Relaxed structures from a DFT study of S substituting for Si at the coincidence interface of tetragonal MoSi2(110) with Ta-terminated WC-type TaN(0001)

They can include metastable forms and reference structures, such as a clean host or a free molecule. Learned potentials proposed many of the starting structures, and made any amorphous part.

A periodic cell (Mo24N27SSi47Ta36), relaxed in r2SCAN with the first 30 atoms held:
135
Lattice="9.0347 0 0 4.4959 7.8367 0 -0.1181 0.2051 24.6637" pbc="T T T"
Si 6.396 1.415 0.064
Si 6.456 6.654 0.063
N 3.025 5.264 20.648
N 9.002 5.301 20.585
N 1.533 2.676 20.651
N 4.552 2.669 20.668
N 7.564 2.652 20.658
N 6.036 5.262 20.691
N 4.522 7.891 20.704
N 7.547 7.896 20.689
N 10.575 7.888 20.663
Ta 10.449 4.485 22.004
Ta 9.118 1.787 22.111
Ta 3.07 1.867 22.112
Ta 4.491 4.326 22.139
Ta 7.537 4.374 22.051
Ta 9.072 7.039 22.062
Ta 12.073 6.965 22.113
Ta 6.097 1.79 22.206
Ta 6.049 6.993 22.217
Si 8.618 5.545 24.273
Si 1.763 1.58 24.407
Si 4.114 2.877 24.397
Si 8.509 3.006 24.384
Si 4.082 5.661 24.409
Si 10.723 6.897 24.375
Mo 4.014 0.326 24.519
Mo 8.524 0.362 24.508
Mo 10.94 4.186 24.495
Mo 6.291 4.3 24.497
Si 9.837 3.405 2.027
Si 3.037 4.7 2.05
Si 0.776 0.793 2.07
Si 5.272 0.772 2.139
Mo 3.046 2.087 2.089
Mo 7.569 2.113 2.091
Si 5.299 3.413 2.072
Si 7.557 4.709 2.061
Mo 5.278 6.016 2.106
Mo 9.816 6.004 2.062
Si 7.569 7.332 2.141
Si 12.061 7.323 2.073
Si 1.933 1.461 4.337
Si 4.156 2.746 4.343
Mo 10.947 4.06 4.344
Si 8.701 5.365 4.331
Si 10.928 6.657 4.322
Mo 4.183 0.136 4.363
Mo 8.697 0.143 4.352
Si 6.454 1.458 4.357
Si 8.689 2.751 4.354
Mo 6.43 4.059 4.35
Si 4.172 5.368 4.359
Si 6.405 6.661 4.361
Si 0.792 0.794 6.599
Si 5.296 0.791 6.628
Mo 3.054 2.102 6.623
Mo 7.565 2.104 6.62
Si 5.315 3.412 6.61
Si 9.842 3.413 6.618
Si 3.03 4.702 6.613
Si 7.539 4.7 6.596
Mo 5.304 6.013 6.623
Mo 9.815 6.024 6.591
Si 7.566 7.34 6.623
Si 12.089 7.337 6.598
Si 8.721 5.396 8.771
Si 10.918 6.655 8.815
Mo 8.72 0.138 8.863
Mo 4.182 0.157 8.894
Si 1.936 1.465 8.931
Si 6.442 1.454 8.886
Si 8.701 2.73 8.878
Si 4.173 2.762 8.898
Mo 6.46 4.066 8.936
Mo 10.945 4.075 8.87
Si 4.185 5.365 8.891
Si 6.423 6.702 8.875
Si 12.023 7.328 10.891
S 7.558 4.796 11.03
Mo 7.56 2.049 11.11
Mo 3.041 2.238 11.118
Mo 5.369 5.981 11.107
Mo 9.766 5.989 11.075
Si 5.318 3.337 11.196
Si 9.804 3.374 11.192
Si 3.005 4.826 11.235
Si 0.791 0.703 11.261
Si 5.311 0.677 11.258
Si 7.55 7.479 11.386
Ta 7.479 4.413 13.439
Ta 12.072 7.047 13.408
Ta 5.99 1.841 13.509
Ta 9.067 1.862 13.519
Ta 4.439 4.396 13.486
Ta 10.619 4.391 13.501
Ta 3.034 1.654 13.619
Ta 5.991 7.018 13.59
Ta 9.069 7.015 13.559
N 7.539 2.663 14.937
N 6.023 5.27 14.95
N 9.028 5.269 14.938
N 1.53 2.657 14.978
N 4.509 2.663 14.982
N 3.024 5.282 14.954
N 7.522 7.833 15.037
N 4.508 7.903 14.97
N 10.549 7.905 14.959
Ta 3.027 1.784 16.412
Ta 6.038 1.793 16.381
Ta 9.053 1.794 16.381
Ta 4.526 4.401 16.374
Ta 7.536 4.398 16.362
Ta 10.547 4.403 16.361
Ta 6.021 7.008 16.412
Ta 9.039 7.007 16.391
Ta 12.049 7.022 16.361
N 1.521 2.661 17.813
N 4.541 2.662 17.827
N 7.542 2.658 17.81
N 3.024 5.281 17.798
N 6.028 5.274 17.818
N 9.039 5.271 17.792
N 4.517 7.885 17.822
N 7.524 7.883 17.835
N 10.553 7.891 17.812
Ta 9.061 1.791 19.248
Ta 7.535 4.406 19.222
Ta 10.549 4.408 19.214
Ta 9.038 7.023 19.232
Ta 12.057 7.014 19.244
Ta 3.034 1.791 19.262
Ta 6.053 1.79 19.263
Ta 4.532 4.406 19.254
Ta 6.029 7.017 19.281

A periodic cell (Mo24N27SSi47Ta36), relaxed in r2SCAN with the first 30 atoms held:
135
Lattice="9.0347 0 0 4.4959 7.8367 0 -0.1181 0.2051 24.6637" pbc="T T T"
Si 6.396 1.415 0.064
Si 6.456 6.654 0.063
N 3.025 5.264 20.648
N 9.002 5.301 20.585
N 1.533 2.676 20.651
N 4.552 2.669 20.668
N 7.564 2.652 20.658
N 6.036 5.262 20.691
N 4.522 7.891 20.704
N 7.547 7.896 20.689
N 10.575 7.888 20.663
Ta 10.449 4.485 22.004
Ta 9.118 1.787 22.111
Ta 3.07 1.867 22.112
Ta 4.491 4.326 22.139
Ta 7.537 4.374 22.051
Ta 9.072 7.039 22.062
Ta 12.073 6.965 22.113
Ta 6.097 1.79 22.206
Ta 6.049 6.993 22.217
Si 8.618 5.545 24.273
Si 1.763 1.58 24.407
Si 4.114 2.877 24.397
Si 8.509 3.006 24.384
Si 4.082 5.661 24.409
Si 10.723 6.897 24.375
Mo 4.014 0.326 24.519
Mo 8.524 0.362 24.508
Mo 10.94 4.186 24.495
Mo 6.291 4.3 24.497
Si 9.83 3.403 2.027
Si 0.767 0.79 2.072
Si 5.264 0.77 2.139
Mo 3.037 2.084 2.09
Mo 7.561 2.111 2.093
Si 5.291 3.411 2.072
Si 3.029 4.698 2.051
Si 7.549 4.706 2.061
Mo 5.27 6.013 2.106
Mo 9.809 6.002 2.064
Si 7.562 7.33 2.142
Si 12.053 7.321 2.075
Si 1.917 1.456 4.342
Si 4.14 2.741 4.34
Mo 10.933 4.055 4.347
Si 8.686 5.361 4.327
Si 10.912 6.653 4.329
Mo 4.168 0.132 4.365
Mo 8.682 0.139 4.356
Si 6.44 1.453 4.359
Si 8.675 2.746 4.354
Mo 6.415 4.055 4.351
Si 4.157 5.365 4.362
Si 6.389 6.657 4.361
Si 0.771 0.787 6.613
Si 5.272 0.782 6.63
Mo 3.029 2.094 6.628
Mo 7.554 2.085 6.624
Si 5.291 3.405 6.596
Si 9.819 3.405 6.618
Si 3.006 4.694 6.619
Si 7.523 4.696 6.598
Mo 5.277 6.023 6.628
Mo 9.789 6.015 6.593
Si 7.542 7.332 6.625
Si 12.074 7.332 6.602
Si 8.686 5.377 8.813
Si 10.882 6.645 8.773
Mo 4.168 0.148 8.895
Si 1.915 1.461 8.934
Si 6.403 1.463 8.867
Si 8.67 2.733 8.899
Si 4.152 2.756 8.907
Mo 6.411 4.046 8.855
Mo 10.919 4.072 8.875
Si 4.168 5.34 8.879
Si 6.403 6.677 8.902
Mo 8.67 0.114 8.953
Si 7.552 4.777 10.894
S 11.984 7.339 11.006
Mo 7.538 2.026 11.109
Mo 3.028 2.249 11.121
Mo 5.316 5.994 11.12
Mo 9.772 6.003 11.09
Si 5.412 3.402 11.226
Si 9.707 3.433 11.236
Si 3 4.76 11.201
Si 0.901 0.769 11.263
Si 5.186 0.754 11.269
Si 7.553 7.362 11.402
Ta 7.541 4.432 13.405
Ta 12.093 7.08 13.43
Ta 6.018 1.846 13.515
Ta 9.088 1.859 13.52
Ta 4.447 4.416 13.483
Ta 10.648 4.408 13.505
Ta 3.054 1.642 13.611
Ta 5.994 7.013 13.589
Ta 9.098 7.031 13.567
N 7.555 2.664 14.927
N 6.031 5.279 14.941
N 9.066 5.282 14.935
N 1.552 2.659 14.974
N 4.526 2.671 14.977
N 3.042 5.309 14.956
N 7.539 7.837 15.04
N 4.513 7.907 14.969
N 10.58 7.909 14.967
Ta 7.551 4.406 16.347
Ta 3.041 1.789 16.41
Ta 6.05 1.801 16.382
Ta 9.065 1.802 16.38
Ta 4.539 4.406 16.371
Ta 10.563 4.409 16.359
Ta 6.036 7.012 16.41
Ta 9.053 7.014 16.393
Ta 12.062 7.03 16.372
N 1.531 2.665 17.812
N 4.55 2.666 17.827
N 7.552 2.666 17.805
N 3.034 5.282 17.8
N 6.04 5.276 17.813
N 9.047 5.274 17.789
N 4.529 7.89 17.823
N 7.534 7.887 17.835
N 10.559 7.898 17.816
Ta 9.066 1.794 19.247
Ta 7.541 4.408 19.218
Ta 10.554 4.41 19.213
Ta 9.043 7.025 19.233
Ta 12.063 7.016 19.246
Ta 3.039 1.794 19.261
Ta 6.058 1.793 19.263
Ta 4.537 4.408 19.253
Ta 6.034 7.019 19.28

A periodic cell (Mo24N27SSi47Ta36), relaxed in r2SCAN with the first 30 atoms held:
135
Lattice="9.0347 0 0 4.4959 7.8367 0 -0.1181 0.2051 24.6637" pbc="T T T"
Si 6.396 1.415 0.064
Si 6.456 6.654 0.063
N 3.025 5.264 20.648
N 9.002 5.301 20.585
N 1.533 2.676 20.651
N 4.552 2.669 20.668
N 7.564 2.652 20.658
N 6.036 5.262 20.691
N 4.522 7.891 20.704
N 7.547 7.896 20.689
N 10.575 7.888 20.663
Ta 10.449 4.485 22.004
Ta 9.118 1.787 22.111
Ta 3.07 1.867 22.112
Ta 4.491 4.326 22.139
Ta 7.537 4.374 22.051
Ta 9.072 7.039 22.062
Ta 12.073 6.965 22.113
Ta 6.097 1.79 22.206
Ta 6.049 6.993 22.217
Si 8.618 5.545 24.273
Si 1.763 1.58 24.407
Si 4.114 2.877 24.397
Si 8.509 3.006 24.384
Si 4.082 5.661 24.409
Si 10.723 6.897 24.375
Mo 4.014 0.326 24.519
Mo 8.524 0.362 24.508
Mo 10.94 4.186 24.495
Mo 6.291 4.3 24.497
Si 9.822 3.404 2.025
Mo 9.801 6.002 2.048
Si 0.762 0.791 2.071
Si 5.258 0.772 2.137
Mo 3.03 2.084 2.076
Mo 7.556 2.112 2.082
Si 5.283 3.41 2.068
Si 3.022 4.699 2.05
Si 7.542 4.707 2.063
Mo 5.262 6.013 2.095
Si 7.553 7.33 2.14
Si 12.045 7.321 2.072
Mo 4.155 0.131 4.346
Mo 8.669 0.142 4.332
Si 1.905 1.457 4.335
Si 4.128 2.743 4.336
Si 8.662 2.748 4.349
Mo 6.403 4.056 4.332
Mo 10.919 4.059 4.326
Si 8.673 5.363 4.326
Si 10.9 6.655 4.323
Si 6.426 1.454 4.351
Si 4.143 5.365 4.356
Si 6.377 6.659 4.357
Si 0.756 0.789 6.59
Si 5.254 0.789 6.613
Mo 3.008 2.101 6.594
Mo 7.526 2.09 6.6
Si 5.264 3.403 6.596
Si 9.803 3.405 6.611
Si 2.985 4.694 6.607
Si 7.501 4.699 6.582
Mo 5.254 6.018 6.596
Mo 9.778 6.014 6.576
Si 7.523 7.337 6.632
Si 12.047 7.329 6.591
Mo 4.106 0.13 8.818
Mo 6.375 4.051 8.83
Si 4.141 5.333 8.85
Si 8.656 5.371 8.794
Si 10.838 6.676 8.807
Mo 8.678 0.134 8.853
Si 1.886 1.457 8.914
Si 6.372 1.454 8.864
Si 4.129 2.716 8.945
Si 8.646 2.739 8.866
Mo 10.893 4.064 8.85
Si 6.397 6.67 8.884
Si 12.183 7.053 10.805
Si 7.542 4.715 10.866
Mo 7.529 2.086 11.069
Mo 2.898 2.242 11.133
Mo 5.337 5.947 11.12
Mo 9.748 5.965 11.05
Si 0.774 0.695 11.225
Si 5.335 3.333 11.178
Si 9.706 3.4 11.203
Si 2.991 4.723 11.265
Si 7.6 7.451 11.303
S 6.037 0.242 11.863
Ta 7.572 4.43 13.399
Ta 12.143 7.036 13.441
Ta 9.147 1.837 13.496
Ta 6.038 1.889 13.536
Ta 4.486 4.401 13.51
Ta 10.666 4.381 13.515
Ta 3.069 1.672 13.639
Ta 6.042 7.024 13.568
Ta 9.063 7.005 13.587
N 7.564 2.67 14.925
N 6.051 5.286 14.943
N 9.074 5.283 14.943
N 1.559 2.666 14.991
N 4.551 2.677 15.001
N 3.064 5.286 14.961
N 7.558 7.832 15.046
N 4.544 7.901 14.968
N 10.572 7.903 14.994
Ta 7.561 4.406 16.348
Ta 3.053 1.787 16.42
Ta 6.062 1.797 16.392
Ta 9.075 1.798 16.377
Ta 4.554 4.409 16.382
Ta 10.575 4.408 16.368
Ta 6.047 7.011 16.409
Ta 9.068 7.014 16.403
Ta 12.071 7.03 16.369
N 1.536 2.664 17.815
N 4.558 2.666 17.835
N 7.561 2.664 17.809
N 3.041 5.284 17.806
N 6.049 5.278 17.818
N 9.055 5.271 17.796
N 4.535 7.89 17.824
N 7.54 7.886 17.841
N 10.569 7.896 17.821
Ta 9.07 1.793 19.247
Ta 7.545 4.407 19.219
Ta 10.557 4.41 19.216
Ta 9.046 7.024 19.236
Ta 12.067 7.016 19.247
Ta 3.042 1.793 19.265
Ta 6.062 1.793 19.266
Ta 4.541 4.408 19.256
Ta 6.038 7.019 19.281

A periodic cell (Mo24N27SSi47Ta36), relaxed in r2SCAN with the first 30 atoms held:
135
Lattice="9.0347 0 0 4.4959 7.8367 0 -0.1181 0.2051 24.6637" pbc="T T T"
Si 6.396 1.415 0.064
Si 6.456 6.654 0.063
N 3.025 5.264 20.648
N 9.002 5.301 20.585
N 1.533 2.676 20.651
N 4.552 2.669 20.668
N 7.564 2.652 20.658
N 6.036 5.262 20.691
N 4.522 7.891 20.704
N 7.547 7.896 20.689
N 10.575 7.888 20.663
Ta 10.449 4.485 22.004
Ta 9.118 1.787 22.111
Ta 3.07 1.867 22.112
Ta 4.491 4.326 22.139
Ta 7.537 4.374 22.051
Ta 9.072 7.039 22.062
Ta 12.073 6.965 22.113
Ta 6.097 1.79 22.206
Ta 6.049 6.993 22.217
Si 8.618 5.545 24.273
Si 1.763 1.58 24.407
Si 4.114 2.877 24.397
Si 8.509 3.006 24.384
Si 4.082 5.661 24.409
Si 10.723 6.897 24.375
Mo 4.014 0.326 24.519
Mo 8.524 0.362 24.508
Mo 10.94 4.186 24.495
Mo 6.291 4.3 24.497
Si 9.833 3.406 2.025
Si 3.034 4.701 2.049
Si 0.773 0.794 2.071
Si 5.27 0.773 2.139
Mo 3.043 2.088 2.086
Mo 7.566 2.114 2.088
Si 5.297 3.414 2.071
Si 7.555 4.71 2.062
Mo 5.275 6.016 2.102
Mo 9.814 6.005 2.06
Si 7.568 7.333 2.139
Si 12.058 7.324 2.075
Mo 8.693 0.145 4.347
Si 1.927 1.461 4.337
Si 4.151 2.747 4.339
Mo 6.427 4.062 4.343
Mo 10.941 4.061 4.34
Si 8.697 5.368 4.333
Si 10.922 6.659 4.329
Mo 4.178 0.137 4.358
Si 6.449 1.459 4.357
Si 8.684 2.752 4.352
Si 4.169 5.371 4.357
Si 6.402 6.665 4.353
Si 0.786 0.796 6.602
Si 5.287 0.79 6.627
Mo 3.053 2.092 6.613
Mo 7.559 2.098 6.614
Si 5.308 3.411 6.595
Si 9.831 3.412 6.62
Si 3.015 4.7 6.593
Si 7.537 4.706 6.597
Mo 5.295 6.023 6.611
Mo 9.801 6.038 6.597
Si 7.558 7.343 6.63
Si 12.082 7.34 6.602
Mo 10.913 4.064 8.798
Si 4.18 5.365 8.799
Si 8.706 5.384 8.817
Si 10.924 6.651 8.827
Mo 8.723 0.137 8.881
Mo 4.171 0.161 8.929
Si 1.93 1.486 8.934
Si 6.434 1.452 8.879
Si 8.687 2.748 8.882
Si 4.165 2.773 8.889
Mo 6.423 4.063 8.871
Si 6.418 6.684 8.911
Si 7.568 4.805 10.924
Si 12.021 7.393 10.917
Mo 7.553 2.061 11.107
Mo 3.037 2.364 11.126
Mo 5.276 5.984 11.146
Mo 9.864 5.97 11.093
Si 5.467 3.381 11.237
Si 9.672 3.379 11.245
Si 0.823 0.743 11.27
Si 5.271 0.705 11.272
S 3.011 4.807 11.38
Si 7.55 7.399 11.374
Ta 7.509 4.41 13.434
Ta 12.074 7.133 13.444
Ta 5.999 1.836 13.528
Ta 4.438 4.405 13.492
Ta 10.644 4.386 13.501
Ta 3.027 1.634 13.582
Ta 9.055 1.835 13.551
Ta 5.986 7.01 13.581
Ta 9.078 7.008 13.559
N 7.54 2.656 14.945
N 6.012 5.269 14.943
N 9.054 5.263 14.936
N 1.534 2.652 14.971
N 4.513 2.659 14.976
N 3.029 5.29 14.966
N 7.53 7.832 15.028
N 4.515 7.901 14.985
N 10.547 7.91 14.967
Ta 3.031 1.783 16.405
Ta 6.039 1.795 16.388
Ta 9.058 1.794 16.391
Ta 4.528 4.4 16.375
Ta 7.54 4.399 16.355
Ta 10.554 4.403 16.362
Ta 6.027 7.006 16.41
Ta 9.042 7.006 16.39
Ta 12.053 7.022 16.374
N 1.526 2.661 17.813
N 4.542 2.662 17.827
N 7.545 2.661 17.811
N 3.026 5.279 17.8
N 6.032 5.273 17.816
N 9.041 5.269 17.791
N 4.522 7.883 17.827
N 7.527 7.883 17.831
N 10.553 7.892 17.816
Ta 7.537 4.406 19.221
Ta 10.55 4.408 19.214
Ta 9.039 7.023 19.232
Ta 12.059 7.014 19.247
Ta 3.035 1.791 19.261
Ta 6.054 1.79 19.265
Ta 9.063 1.791 19.251
Ta 4.533 4.406 19.255
Ta 6.031 7.017 19.281

A periodic cell (Mo24N27SSi47Ta36), relaxed in r2SCAN with the first 30 atoms held:
135
Lattice="9.0347 0 0 4.4959 7.8367 0 -0.1181 0.2051 24.6637" pbc="T T T"
Si 6.396 1.415 0.064
Si 6.456 6.654 0.063
N 3.025 5.264 20.648
N 9.002 5.301 20.585
N 1.533 2.676 20.651
N 4.552 2.669 20.668
N 7.564 2.652 20.658
N 6.036 5.262 20.691
N 4.522 7.891 20.704
N 7.547 7.896 20.689
N 10.575 7.888 20.663
Ta 10.449 4.485 22.004
Ta 9.118 1.787 22.111
Ta 3.07 1.867 22.112
Ta 4.491 4.326 22.139
Ta 7.537 4.374 22.051
Ta 9.072 7.039 22.062
Ta 12.073 6.965 22.113
Ta 6.097 1.79 22.206
Ta 6.049 6.993 22.217
Si 8.618 5.545 24.273
Si 1.763 1.58 24.407
Si 4.114 2.877 24.397
Si 8.509 3.006 24.384
Si 4.082 5.661 24.409
Si 10.723 6.897 24.375
Mo 4.014 0.326 24.519
Mo 8.524 0.362 24.508
Mo 10.94 4.186 24.495
Mo 6.291 4.3 24.497
Si 9.853 3.42 2.025
Si 3.054 4.715 2.045
Si 0.793 0.807 2.067
Si 5.288 0.786 2.139
Mo 3.064 2.103 2.084
Mo 7.585 2.127 2.083
Si 5.317 3.428 2.072
Si 7.575 4.724 2.058
Mo 5.294 6.03 2.104
Mo 9.834 6.019 2.06
Si 7.586 7.346 2.139
Si 12.078 7.337 2.076
Mo 8.729 0.172 4.343
Si 1.965 1.489 4.335
Si 6.485 1.485 4.35
Si 4.191 2.775 4.335
Si 8.721 2.779 4.346
Mo 6.464 4.088 4.34
Mo 10.981 4.09 4.336
Si 8.734 5.394 4.331
Si 10.96 6.686 4.325
Mo 4.215 0.164 4.359
Si 4.207 5.398 4.358
Si 6.438 6.69 4.356
Si 0.844 0.834 6.591
Si 5.345 0.833 6.627
Mo 3.103 2.147 6.609
Mo 7.615 2.14 6.597
Si 5.365 3.453 6.601
Si 9.897 3.458 6.604
Si 3.084 4.748 6.595
Si 7.592 4.745 6.592
Mo 5.353 6.063 6.615
Mo 9.866 6.064 6.593
Si 7.614 7.382 6.625
Si 12.14 7.381 6.604
Si 8.742 2.783 8.79
Si 8.753 5.449 8.812
Si 10.991 6.716 8.815
Mo 4.259 0.215 8.896
Mo 8.789 0.201 8.86
Si 2.015 1.505 8.916
Si 6.51 1.51 8.897
Si 4.243 2.819 8.889
Mo 6.498 4.111 8.868
Mo 10.994 4.12 8.863
Si 4.247 5.423 8.881
Si 6.493 6.738 8.904
Si 12.121 7.424 10.912
Si 7.619 4.883 10.974
Mo 9.881 6.044 11.049
Mo 7.694 2.159 11.105
Mo 3.137 2.334 11.095
S 9.946 3.525 11.113
Mo 5.383 6.061 11.115
Si 5.388 0.75 11.215
Si 5.511 3.459 11.236
Si 3.141 4.923 11.222
Si 0.931 0.788 11.364
Si 7.605 7.476 11.386
Ta 12.055 6.988 13.435
Ta 5.931 1.819 13.494
Ta 10.566 4.302 13.454
Ta 4.405 4.371 13.488
Ta 7.434 4.382 13.47
Ta 9.056 6.974 13.54
Ta 2.915 1.628 13.588
Ta 8.951 1.772 13.589
Ta 5.963 6.978 13.608
N 2.972 5.236 14.938
N 8.998 5.24 14.939
N 1.477 2.619 14.996
N 4.458 2.624 14.967
N 7.48 2.632 14.961
N 5.969 5.245 14.97
N 7.493 7.816 15.033
N 4.465 7.855 14.999
N 10.5 7.875 14.951
Ta 2.994 1.758 16.408
Ta 6 1.768 16.378
Ta 9.018 1.765 16.403
Ta 4.491 4.372 16.373
Ta 7.503 4.376 16.365
Ta 10.512 4.377 16.355
Ta 5.992 6.984 16.42
Ta 9.01 6.983 16.386
Ta 12.013 6.993 16.367
N 1.5 2.646 17.818
N 4.517 2.643 17.826
N 7.516 2.643 17.817
N 2.998 5.261 17.799
N 6.006 5.255 17.823
N 9.018 5.253 17.793
N 4.496 7.865 17.834
N 7.505 7.866 17.837
N 10.529 7.874 17.812
Ta 7.524 4.397 19.224
Ta 10.536 4.399 19.213
Ta 9.025 7.014 19.23
Ta 12.045 7.004 19.245
Ta 3.022 1.782 19.261
Ta 6.041 1.781 19.263
Ta 9.049 1.782 19.254
Ta 4.519 4.396 19.253
Ta 6.018 7.008 19.284

A periodic cell (Mo24N27SSi47Ta36), relaxed in r2SCAN with the first 30 atoms held:
135
Lattice="9.0347 0 0 4.4959 7.8367 0 -0.1181 0.2051 24.6637" pbc="T T T"
Si 6.396 1.415 0.064
Si 6.456 6.654 0.063
N 3.025 5.264 20.648
N 9.002 5.301 20.585
N 1.533 2.676 20.651
N 4.552 2.669 20.668
N 7.564 2.652 20.658
N 6.036 5.262 20.691
N 4.522 7.891 20.704
N 7.547 7.896 20.689
N 10.575 7.888 20.663
Ta 10.449 4.485 22.004
Ta 9.118 1.787 22.111
Ta 3.07 1.867 22.112
Ta 4.491 4.326 22.139
Ta 7.537 4.374 22.051
Ta 9.072 7.039 22.062
Ta 12.073 6.965 22.113
Ta 6.097 1.79 22.206
Ta 6.049 6.993 22.217
Si 8.618 5.545 24.273
Si 1.763 1.58 24.407
Si 4.114 2.877 24.397
Si 8.509 3.006 24.384
Si 4.082 5.661 24.409
Si 10.723 6.897 24.375
Mo 4.014 0.326 24.519
Mo 8.524 0.362 24.508
Mo 10.94 4.186 24.495
Mo 6.291 4.3 24.497
Si 9.85 3.399 2.028
Si 3.051 4.694 2.047
Si 0.789 0.787 2.069
Si 5.288 0.766 2.138
Mo 3.061 2.08 2.077
Mo 7.584 2.107 2.08
Si 5.313 3.407 2.074
Si 7.572 4.704 2.06
Mo 5.29 6.008 2.098
Mo 9.83 5.998 2.05
Si 7.582 7.324 2.14
Si 12.074 7.316 2.076
Mo 4.21 0.121 4.346
Mo 8.723 0.13 4.335
Si 1.958 1.448 4.336
Si 4.183 2.734 4.336
Si 8.717 2.739 4.349
Mo 6.457 4.047 4.334
Mo 10.973 4.048 4.327
Si 8.728 5.353 4.331
Si 10.954 6.644 4.326
Si 6.482 1.446 4.354
Si 4.198 5.355 4.358
Si 6.431 6.649 4.356
Si 0.835 0.778 6.599
Si 5.338 0.774 6.62
Mo 3.087 2.09 6.593
Mo 7.615 2.084 6.595
Si 5.354 3.394 6.591
Si 9.886 3.395 6.614
Si 3.069 4.68 6.615
Si 7.589 4.687 6.598
Mo 5.341 6.004 6.607
Mo 9.859 5.993 6.58
Si 7.604 7.321 6.609
Si 12.13 7.317 6.591
Mo 4.275 0.148 8.794
Si 8.752 5.395 8.836
Si 10.972 6.631 8.801
Mo 8.775 0.128 8.863
Si 2.013 1.415 8.932
Si 6.495 1.424 8.858
Si 4.234 2.735 8.889
Si 8.749 2.727 8.871
Mo 6.48 4.03 8.854
Mo 11.007 4.033 8.878
Si 4.24 5.34 8.889
Si 6.497 6.656 8.87
Si 7.651 4.709 10.904
Si 12.083 7.263 10.877
Mo 7.582 2.055 11.109
Mo 3.127 2.172 11.099
Mo 9.91 5.924 11.076
Mo 5.385 6.013 11.127
Si 5.371 0.639 11.159
Si 0.714 0.768 11.21
Si 5.438 3.413 11.21
Si 9.818 3.378 11.209
Si 3.071 4.782 11.22
S 7.392 7.651 11.86
Ta 7.486 4.425 13.424
Ta 12.039 7.057 13.417
Ta 5.942 1.832 13.48
Ta 9.003 1.861 13.541
Ta 4.419 4.387 13.491
Ta 10.61 4.399 13.513
Ta 9.07 7.001 13.541
Ta 2.951 1.703 13.646
Ta 5.89 7.02 13.634
N 7.501 2.659 14.939
N 9.029 5.285 14.941
N 10.511 7.909 14.949
N 1.49 2.679 14.998
N 4.484 2.664 14.988
N 3 5.284 14.963
N 5.987 5.269 14.956
N 4.461 7.915 14.994
N 7.487 7.857 15.025
Ta 3.002 1.792 16.422
Ta 6.012 1.799 16.375
Ta 9.022 1.804 16.392
Ta 4.505 4.406 16.379
Ta 7.514 4.407 16.352
Ta 10.525 4.413 16.372
Ta 5.999 7.016 16.424
Ta 9.014 7.015 16.384
Ta 12.024 7.028 16.368
N 1.502 2.667 17.821
N 4.528 2.666 17.83
N 7.523 2.665 17.81
N 3.009 5.286 17.804
N 6.016 5.276 17.822
N 9.021 5.277 17.793
N 4.499 7.89 17.83
N 7.511 7.887 17.836
N 10.534 7.897 17.81
Ta 7.527 4.409 19.221
Ta 10.539 4.411 19.217
Ta 9.029 7.025 19.231
Ta 12.048 7.016 19.246
Ta 3.026 1.794 19.265
Ta 6.045 1.792 19.262
Ta 9.052 1.793 19.252
Ta 4.524 4.408 19.256
Ta 6.021 7.019 19.284
